LaNi4Ge (Cmmm)

The starting structure is a guess, made by putting other elements into another crystal's structure, and relaxing or resizing it with learned potentials.

VASP relaxed the cell in PBEsol, with PBE PAW potentials (Ni, Ge_d, La), a 500 eV cutoff, Gaussian smearing of 0.1 eV. A copy was also relaxed with the machine-learned potential MACE-MPA-0.

Computing times, on virtual CPUs of a shared AMD EPYC server
Method | k-points | One run
PBEsol (VASP) | 9×9×10 | not given
r2SCAN (VASP) | 9×9×10 | not given
RPA@r2SCAN (VASP) | n/a | not given
MACE-MPA-0 | n/a | under 1 s on 1 CPU
PBEsol+DMFT (w2dynamics) | 8×8×8 | 12 min on 8 CPUs
One run is the wall time to compute the 6-atom cell from scratch, at fixed geometry with those k-points, plus any analysis of its bands, orbitals and charges, which differs between methods. The RPA's time for a cell covers about twenty starts of its program, on the primitive cell and several k-meshes, which count as one run. DMFT's k-points and times are for primitive cells, which can have fewer atoms, and one run covers its bands and all the iterations of its loop.

The properties listed below are for a state with no moment on Ni. The density of states is a broadened average over interpolated bands, and can be 20% or more from the value at the Fermi level itself.

The crystal is orthorhombic (Cmmm). Its primitive cell in JSON:
{"lattice_angstrom": [[2.5613, -4.1719, 0.0], [2.5613, 4.1719, 0.0], [0.0, 0.0, 4.0015]], "species": ["Ni", "Ni", "Ni", "Ni", "Ge", "La"], "fractional": [[0.0, 0.5, 0.5], [0.5, 0.0, 0.5], [0.6666, 0.3334, 0.0], [0.3334, 0.6666, 0.0], [0.5, 0.5, 0.5], [0.0, 0.0, 0.0]]}

Method | Formation energy (eV/atom) | Volume per atom (Å³) | Bulk modulus (GPa) | Density of states at E_F (states/eV per atom)
PBEsol | −0.485 | 14.25 | n/a | 0.66
MACE-MPA-0 | −0.456 | 14.86 | 132 | n/a

It has no band gap in PBEsol, and the states at the Fermi level are mainly Ni d. Dynamical mean-field theory (PBEsol+DMFT in w2dynamics; U = 8.5 eV and J = 0.93 eV on Ni d; no 4f states) describes the paramagnet at 600 K. Such results depend on U and J. The paramagnet is a Fermi liquid. It has a mass enhancement of 1.4 and no large unscreened d moment.

At 0 K, MACE-MPA-0 finds no imaginary vibration in a supercell of 48 atoms. The RPA's numerical error is about 5 meV per atom in a crystal with a clear gap and 15 in one without, or at times three times that, so it doesn't resolve smaller differences. Its formation energies count from magnetic elements whose own energies can be 0.1 to 0.2 eV per atom off. In RPA@r2SCAN (VASP), at the PBEsol geometry and so with some strain energy, this crystal's formation energy from the elements is −0.385 eV/atom.